Relaxed crystal structures

InTiO (P-6m2), relaxed in r2SCAN:
{"group": "P-6m2", "cell": {"a": 3.285, "c": 5.519}, "sites": [["In", "1a", 0, 0, 0], ["Ti", "1d", "1/3", "2/3", 0.5], ["O", "1f", "2/3", "1/3", 0.5]]}

InTiO (Pmmn), relaxed in r2SCAN:
{"group": "Pmmn", "origin": 1, "cell": {"a": 3.961, "b": 3.054, "c": 8.528}, "sites": [["Ti", "2b", 0, 0.5, 0.0915], ["O", "2a", 0, 0, 0.925], ["In", "2a", 0, 0, 0.3866]]}

InTiO (P4/nmm), relaxed in r2SCAN:
{"group": "P4/nmm", "origin": 1, "cell": {"a": 3.851, "c": 6.501}, "sites": [["O", "2a", 0, 0, 0], ["In", "2b", 0, 0, 0.5], ["Ti", "2c", 0, 0.5, 0.123]]}

InTiO (P321), relaxed in r2SCAN:
{"group": "P321", "cell": {"a": 5.016, "c": 13.38}, "sites": [["Ti", "2d", "1/3", "2/3", -0.0068], ["Ti", "2c", 0, 0, 0.0987], ["O", "6g", 0.3758, -0.0173, 0.1003], ["Ti", "2d", "1/3", "2/3", 0.2103], ["In", "2d", "2/3", "1/3", 0.3353], ["In", "2c", 0, 0, 0.3118], ["In", "2d", "1/3", "2/3", 0.4402]]}

InTiO (P321), relaxed in r2SCAN:
{"group": "P321", "cell": {"a": 4.973, "c": 54.2}, "sites": [["Ti", "2d", "1/3", "2/3", 0], ["Ti", "2c", 0, 0, 0.0265], ["O", "6g", 0.3943, 0, 0.0265], ["Ti", "2d", "1/3", "2/3", 0.053], ["Ti", "2d", "2/3", "1/3", 0.053], ["Ti", "2c", 0, 0, 0.0792], ["O", "6g", 0.3942, 0.0002, 0.0793], ["Ti", "2d", "1/3", "2/3", 0.1059], ["Ti", "2d", "2/3", "1/3", 0.106], ["Ti", "2c", 0, 0, 0.1317], ["O", "6g", 0.3951, 0.0017, 0.1321], ["Ti", "2d", "1/3", "2/3", 0.1584], ["Ti", "2d", "2/3", "1/3", 0.1599], ["Ti", "2c", 0, 0, 0.1825], ["O", "6g", 0.3803, -0.012, 0.1836], ["Ti", "2d", "1/3", "2/3", 0.2114], ["In", "2c", 0, 0, 0.2351], ["In", "2d", "2/3", "1/3", 0.2447], ["In", "2d", "1/3", "2/3", 0.2744], ["In", "2d", "2/3", "1/3", 0.302], ["In", "2c", 0, 0, 0.3219], ["In", "2d", "1/3", "2/3", 0.3464], ["In", "2d", "2/3", "1/3", 0.3708], ["In", "2c", 0, 0, 0.3923], ["In", "2d", "1/3", "2/3", 0.4172], ["In", "2d", "2/3", "1/3", 0.4409], ["In", "2c", 0, 0, 0.4645], ["In", "2d", "1/3", "2/3", 0.4884]]}

InTiO (Cmc21), relaxed in r2SCAN:
{"group": "Cmc2_1", "cell": {"a": 2.921, "b": 166.059, "c": 4.984}, "sites": [["Ti", "4a", 0.5, 0.0043, 0.4856], ["O", "4a", 0, 0.0027, 0.7878], ["Ti", "4a", 0, 0.0129, -0.0139], ["O", "4a", 0, 0.0129, 0.3799], ["Ti", "4a", 0.5, 0.0215, 0.4854], ["O", "4a", 0, 0.0231, 0.7877], ["Ti", "4a", 0.5, 0.0301, -0.0146], ["O", "4a", 0, 0.0285, 0.2876], ["Ti", "4a", 0, 0.0387, 0.4859], ["O", "4a", 0, 0.0387, 0.8796], ["Ti", "4a", 0.5, 0.0473, -0.0149], ["O", "4a", 0, 0.0489, 0.2873], ["Ti", "4a", 0.5, 0.0559, 0.4849], ["O", "4a", 0, 0.0543, 0.7873], ["Ti", "4a", 0, 0.0645, -0.0143], ["O", "4a", 0, 0.0645, 0.3793], ["Ti", "4a", 0.5, 0.0731, 0.4847], ["O", "4a", 0, 0.0746, 0.7872], ["Ti", "4a", 0.5, 0.0816, -0.0159], ["O", "4a", 0, 0.0801, 0.2877], ["Ti", "4a", 0, 0.0904, 0.4822], ["O", "4a", 0, 0.0902, 0.877], ["Ti", "4a", 0.5, 0.0988, -0.0191], ["O", "4a", 0, 0.1006, 0.2838], ["Ti", "4a", 0.5, 0.107, 0.5], ["O", "4a", 0, 0.1058, 0.7845], ["In", "4a", 0, 0.1199, 0.2223], ["In", "4a", 0.5, 0.1289, 0.7376], ["In", "4a", 0, 0.1395, 0.2332], ["In", "4a", 0.5, 0.1497, 0.732], ["In", "4a", 0, 0.1607, 0.232], ["In", "4a", 0.5, 0.1711, 0.7343], ["In", "4a", 0, 0.1815, 0.2318], ["In", "4a", 0.5, 0.1921, 0.7304], ["In", "4a", 0, 0.2027, 0.2313], ["In", "4a", 0.5, 0.2131, 0.731], ["In", "4a", 0, 0.2236, 0.2296], ["In", "4a", 0.5, 0.2343, 0.7282], ["In", "4a", 0, 0.2448, 0.2283]]}

InTiO (C2), relaxed in r2SCAN:
{"group": "C2", "cell": {"a": 10.305, "b": 4.962, "c": 44.99, "beta": 96.7}, "sites": [["Ti", "4c", 0.9371, 0.001, 0.0268], ["O", "4c", 0.9371, 0.3955, 0.0268], ["O", "4c", 0.0846, 0.8037, 0.0479], ["O", "4c", 0.7895, 0.8037, 0.0056], ["Ti", "4c", 0.7495, 0.501, 0.0357], ["Ti", "4c", 0.1247, 0.5009, 0.0178], ["Ti", "4c", 0.8113, 0.0009, 0.0802], ["O", "4c", 0.8111, 0.3952, 0.0803], ["O", "4c", 0.9583, 0.8032, 0.1014], ["O", "4c", 0.6636, 0.8036, 0.0591], ["Ti", "4c", 0.6235, 0.5003, 0.0893], ["Ti", "4c", 0.9988, 0.501, 0.0714], ["Ti", "4c", 0.686, 0.0006, 0.1337], ["O", "4c", 0.6853, 0.3949, 0.1338], ["O", "4c", 0.8326, 0.8031, 0.1548], ["O", "4c", 0.5378, 0.8041, 0.1127], ["Ti", "4c", 0.4971, 0.5008, 0.1428], ["Ti", "4c", 0.8732, 0.5, 0.1253], ["Ti", "4c", 0.5674, 0.0064, 0.1872], ["O", "4c", 0.5592, 0.3943, 0.1858], ["O", "4c", 0.7147, 0.8126, 0.2051], ["O", "4c", 0.4153, 0.8075, 0.1669], ["Ti", "4c", 0.372, 0.4917, 0.1966], ["Ti", "4c", 0.7431, 0.5038, 0.1786], ["In", "4c", 0.3884, 0.9351, 0.2405], ["In", "4c", 0.569, 0.4295, 0.2557], ["In", "4c", 0.7522, 0.9132, 0.278], ["In", "4c", 0.956, 0.3899, 0.3073], ["In", "4c", 0.1582, 0.8931, 0.3256], ["In", "4c", 0.3691, 0.3818, 0.3488], ["In", "4c", 0.5884, 0.8775, 0.3738], ["In", "4c", 0.7959, 0.3782, 0.3954], ["In", "4c", 0.0064, 0.8812, 0.4186], ["In", "4c", 0.2216, 0.3801, 0.4431], ["In", "4c", 0.4324, 0.8803, 0.4653], ["In", "4c", 0.6423, 0.3812, 0.4877]]}

InTiO (P1), relaxed in r2SCAN:
{"group": "P1", "cell": {"a": 5.744, "b": 9.088, "c": 48.172, "alpha": 91.55, "beta": 93.1, "gamma": 98.83}, "sites": [["In", "1a", 0, 0, 0], ["In", "1a", 0.0135, 0.022, 0.1624], ["In", "1a", 0.0487, 0.17, 0.503], ["In", "1a", 0.0502, 0.687, 0.1749], ["In", "1a", 0.0632, 0.4274, 0.3475], ["In", "1a", 0.1106, 0.0761, 0.3729], ["In", "1a", 0.1181, 0.3473, 0.1959], ["In", "1a", 0.1753, 0.7349, 0.3873], ["In", "1a", 0.1918, 0.0076, 0.2241], ["In", "1a", 0.2346, 0.3894, 0.41], ["In", "1a", 0.2411, 0.6586, 0.2387], ["In", "1a", 0.2461, 0.7566, 0.5465], ["In", "1a", 0.2507, 0.9814, 0.0759], ["In", "1a", 0.27, 0.2705, 0.0379], ["In", "1a", 0.2719, 0.6815, 0.4508], ["In", "1a", 0.2948, 0.6957, 0.0433], ["In", "1a", 0.3001, 0.3245, 0.2604], ["In", "1a", 0.3205, 0.024, 0.437], ["In", "1a", 0.3752, 0.9657, 0.2851], ["In", "1a", 0.3773, 0.2135, 0.1239], ["In", "1a", 0.4105, 0.5036, 0.0906], ["In", "1a", 0.4257, 0.6276, 0.3037], ["In", "1a", 0.4334, 0.8286, 0.1307], ["In", "1a", 0.4595, 0.3345, 0.4728], ["In", "1a", 0.4777, 0.0021, 0.5066], ["In", "1a", 0.4885, 0.2782, 0.3224], ["In", "1a", 0.5056, 0.5058, 0.0006], ["In", "1a", 0.5127, 0.5254, 0.1576], ["In", "1a", 0.5383, 0.6435, 0.5033], ["In", "1a", 0.5522, 0.9313, 0.3483], ["In", "1a", 0.581, 0.179, 0.1831], ["In", "1a", 0.6029, 0.8381, 0.1968], ["In", "1a", 0.6204, 0.5804, 0.3661], ["In", "1a", 0.6544, 0.239, 0.3852], ["In", "1a", 0.6878, 0.4992, 0.2207], ["In", "1a", 0.7038, 0.0985, 0.0445], ["In", "1a", 0.7284, 0.8735, 0.4103], ["In", "1a", 0.7415, 0.2545, 0.5465], ["In", "1a", 0.7552, 0.159, 0.2459], ["In", "1a", 0.7614, 0.5413, 0.4321], ["In", "1a", 0.8015, 0.8111, 0.2606], ["In", "1a", 0.8066, 0.7639, 0.04], ["In", "1a", 0.8142, 0.0817, 0.1045], ["In", "1a", 0.8646, 0.1964, 0.4446], ["In", "1a", 0.8693, 0.4318, 0.0619], ["In", "1a", 0.8706, 0.4721, 0.2843], ["In", "1a", 0.8816, 0.8626, 0.4738], ["In", "1a", 0.9004, 0.7311, 0.1065], ["In", "1a", 0.9424, 0.1202, 0.3084], ["In", "1a", 0.948, 0.4067, 0.1299], ["In", "1a", 0.9857, 0.7778, 0.3245], ["In", "1a", 0.9908, 0.5056, 0.5069], ["Ti", "1a", 0.0132, 0.2396, 0.7403], ["Ti", "1a", 0.0163, 0.6656, 0.9877], ["Ti", "1a", 0.0346, 0.6072, 0.8562], ["Ti", "1a", 0.0613, 0.1739, 0.6085], ["Ti", "1a", 0.0693, 0.2597, 0.8479], ["Ti", "1a", 0.0817, 0.8341, 0.5998], ["Ti", "1a", 0.1033, 0.9121, 0.8397], ["Ti", "1a", 0.121, 0.2835, 0.9565], ["Ti", "1a", 0.1364, 0.4813, 0.5903], ["Ti", "1a", 0.1501, 0.8488, 0.7072], ["Ti", "1a", 0.1727, 0.9283, 0.9469], ["Ti", "1a", 0.184, 0.5012, 0.699], ["Ti", "1a", 0.1897, 0.5833, 0.9383], ["Ti", "1a", 0.2183, 0.1531, 0.6907], ["Ti", "1a", 0.24, 0.5211, 0.8066], ["Ti", "1a", 0.2525, 0.0971, 0.5594], ["Ti", "1a", 0.2742, 0.1736, 0.7983], ["Ti", "1a", 0.3082, 0.8257, 0.79], ["Ti", "1a", 0.3292, 0.1951, 0.9059], ["Ti", "1a", 0.3544, 0.7629, 0.6573], ["Ti", "1a", 0.3653, 0.8448, 0.8975], ["Ti", "1a", 0.3871, 0.4148, 0.6494], ["Ti", "1a", 0.3995, 0.4981, 0.8896], ["Ti", "1a", 0.4263, 0.0677, 0.641], ["Ti", "1a", 0.4449, 0.4349, 0.7569], ["Ti", "1a", 0.4792, 0.0874, 0.7486], ["Ti", "1a", 0.5077, 0.1709, 0.9874], ["Ti", "1a", 0.5131, 0.7396, 0.7403], ["Ti", "1a", 0.5345, 0.1072, 0.8562], ["Ti", "1a", 0.5612, 0.6739, 0.6086], ["Ti", "1a", 0.5693, 0.7597, 0.8479], ["Ti", "1a", 0.5807, 0.3337, 0.5998], ["Ti", "1a", 0.6033, 0.412, 0.8397], ["Ti", "1a", 0.6223, 0.7836, 0.9566], ["Ti", "1a", 0.6364, 0.9814, 0.5903], ["Ti", "1a", 0.6501, 0.3488, 0.7072], ["Ti", "1a", 0.6725, 0.4295, 0.9471], ["Ti", "1a", 0.684, 0.0012, 0.699], ["Ti", "1a", 0.6892, 0.0836, 0.9384], ["Ti", "1a", 0.7183, 0.6531, 0.6907], ["Ti", "1a", 0.7399, 0.0211, 0.8066], ["Ti", "1a", 0.7537, 0.5987, 0.5596], ["Ti", "1a", 0.7742, 0.6736, 0.7983], ["Ti", "1a", 0.8082, 0.3257, 0.79], ["Ti", "1a", 0.8296, 0.6953, 0.9059], ["Ti", "1a", 0.8544, 0.2629, 0.6573], ["Ti", "1a", 0.865, 0.3449, 0.8975], ["Ti", "1a", 0.8873, 0.9149, 0.6494], ["Ti", "1a", 0.8992, 0.9982, 0.8896], ["Ti", "1a", 0.9263, 0.5676, 0.641], ["Ti", "1a", 0.9449, 0.9349, 0.7569], ["Ti", "1a", 0.9792, 0.5874, 0.7486], ["O", "1a", 0.0054, 0.752, 0.669], ["O", "1a", 0.0513, 0.8119, 0.8779], ["O", "1a", 0.0607, 0.5423, 0.8973], ["O", "1a", 0.0751, 0.3811, 0.6296], ["O", "1a", 0.0859, 0.1114, 0.6496], ["O", "1a", 0.0953, 0.4241, 0.7682], ["O", "1a", 0.1201, 0.4807, 0.9751], ["O", "1a", 0.1657, 0.0532, 0.7291], ["O", "1a", 0.1762, 0.7842, 0.7486], ["O", "1a", 0.1853, 0.0967, 0.8675], ["O", "1a", 0.2095, 0.6687, 0.6185], ["O", "1a", 0.2559, 0.7255, 0.8283], ["O", "1a", 0.2631, 0.293, 0.5815], ["O", "1a", 0.2661, 0.4566, 0.848], ["O", "1a", 0.2817, 0.7593, 0.9651], ["O", "1a", 0.2941, 0.026, 0.6008], ["O", "1a", 0.3003, 0.3379, 0.7186], ["O", "1a", 0.3513, 0.3991, 0.9284], ["O", "1a", 0.3541, 0.1302, 0.9463], ["O", "1a", 0.3711, 0.9672, 0.6794], ["O", "1a", 0.3812, 0.6979, 0.6989], ["O", "1a", 0.3903, 0.0103, 0.8178], ["O", "1a", 0.4207, 0.5722, 0.5723], ["O", "1a", 0.4608, 0.6393, 0.7787], ["O", "1a", 0.4711, 0.3704, 0.7983], ["O", "1a", 0.4819, 0.6826, 0.9172], ["O", "1a", 0.5054, 0.252, 0.669], ["O", "1a", 0.5511, 0.3118, 0.8779], ["O", "1a", 0.5606, 0.0422, 0.8973], ["O", "1a", 0.5753, 0.8812, 0.6297], ["O", "1a", 0.5859, 0.6113, 0.6496], ["O", "1a", 0.5953, 0.9241, 0.7682], ["O", "1a", 0.6233, 0.982, 0.9747], ["O", "1a", 0.6657, 0.5532, 0.7291], ["O", "1a", 0.6762, 0.2842, 0.7486], ["O", "1a", 0.6855, 0.5967, 0.8675], ["O", "1a", 0.7095, 0.1688, 0.6184], ["O", "1a", 0.7558, 0.2255, 0.8283], ["O", "1a", 0.7639, 0.7933, 0.5816], ["O", "1a", 0.766, 0.9566, 0.848], ["O", "1a", 0.7808, 0.2595, 0.9653], ["O", "1a", 0.794, 0.5257, 0.6007], ["O", "1a", 0.8003, 0.8379, 0.7186], ["O", "1a", 0.8514, 0.8994, 0.9284], ["O", "1a", 0.8565, 0.6308, 0.9462], ["O", "1a", 0.8711, 0.4671, 0.6794], ["O", "1a", 0.8812, 0.1979, 0.6989], ["O", "1a", 0.8903, 0.5102, 0.8178], ["O", "1a", 0.9206, 0.0719, 0.5722], ["O", "1a", 0.9608, 0.1393, 0.7787], ["O", "1a", 0.9711, 0.8704, 0.7983], ["O", "1a", 0.9811, 0.1827, 0.9172]]}

InTiO (P-1), relaxed in r2SCAN:
{"group": "P-1", "cell": {"a": 2.914, "b": 5.793, "c": 42.918, "alpha": 92.37, "beta": 87.59, "gamma": 89.98}, "sites": [["In", "2i", -0.0003, 0.2499, 0], ["In", "2i", 0.1749, 0.8215, 0.7094], ["In", "2i", 0.1387, 0.8288, 0.6409], ["In", "2i", -0.1557, 0.7943, 0.5702], ["In", "2i", 0.2459, 0.2502, 0.5003], ["In", "2i", 0.6662, 0.7059, 0.4295], ["In", "2i", 0.3437, 0.6711, 0.3603], ["In", "2i", 0.3184, 0.6758, 0.2916], ["Ti", "2i", 0.0364, 0.4821, 0.9409], ["Ti", "2i", 0.0705, 0.2154, 0.8857], ["Ti", "2i", 0.0705, 0.7152, 0.8857], ["Ti", "2i", 0.1467, 0.1748, 0.7638], ["Ti", "2i", 0.3558, 0.3187, 0.2331], ["Ti", "2i", 0.3906, 0.5544, 0.1771], ["Ti", "2i", 0.3908, 1.0549, 0.1767], ["Ti", "2i", 0.4672, 1.0163, 0.0531], ["O", "2i", 0.1006, 0.7012, 0.8372], ["O", "2i", 0.1017, 0.1985, 0.8354], ["O", "2i", 0.1321, 0.4682, 0.7864], ["O", "2i", 0.1318, 0.9022, 0.7874], ["O", "2i", 0.4208, 0.5415, 0.1283], ["O", "2i", 0.4218, 1.0368, 0.1267], ["O", "2i", 0.452, 0.3046, 0.0779], ["O", "2i", 0.452, 0.7428, 0.0778]]}

InTi4O4 (C2/m), relaxed in r2SCAN:
{"group": "C2/m", "cell": {"a": 25.249, "b": 2.871, "c": 5.767, "beta": 96.57}, "sites": [["In", "4i", 0, 0, 0.2503], ["Ti", "4i", 0.0909, 0.5, 0.0454], ["Ti", "4i", 0.1012, 0, 0.5501], ["Ti", "4i", 0.1961, 0, 0.3475], ["Ti", "4i", 0.196, 0, 0.848], ["O", "4i", 0.1339, 0.5, 0.3467], ["O", "4i", 0.1336, 0.5, 0.7865], ["O", "4i", 0.2201, 0.5, 0.6119], ["O", "4i", 0.2174, 0.5, 0.1069]]}
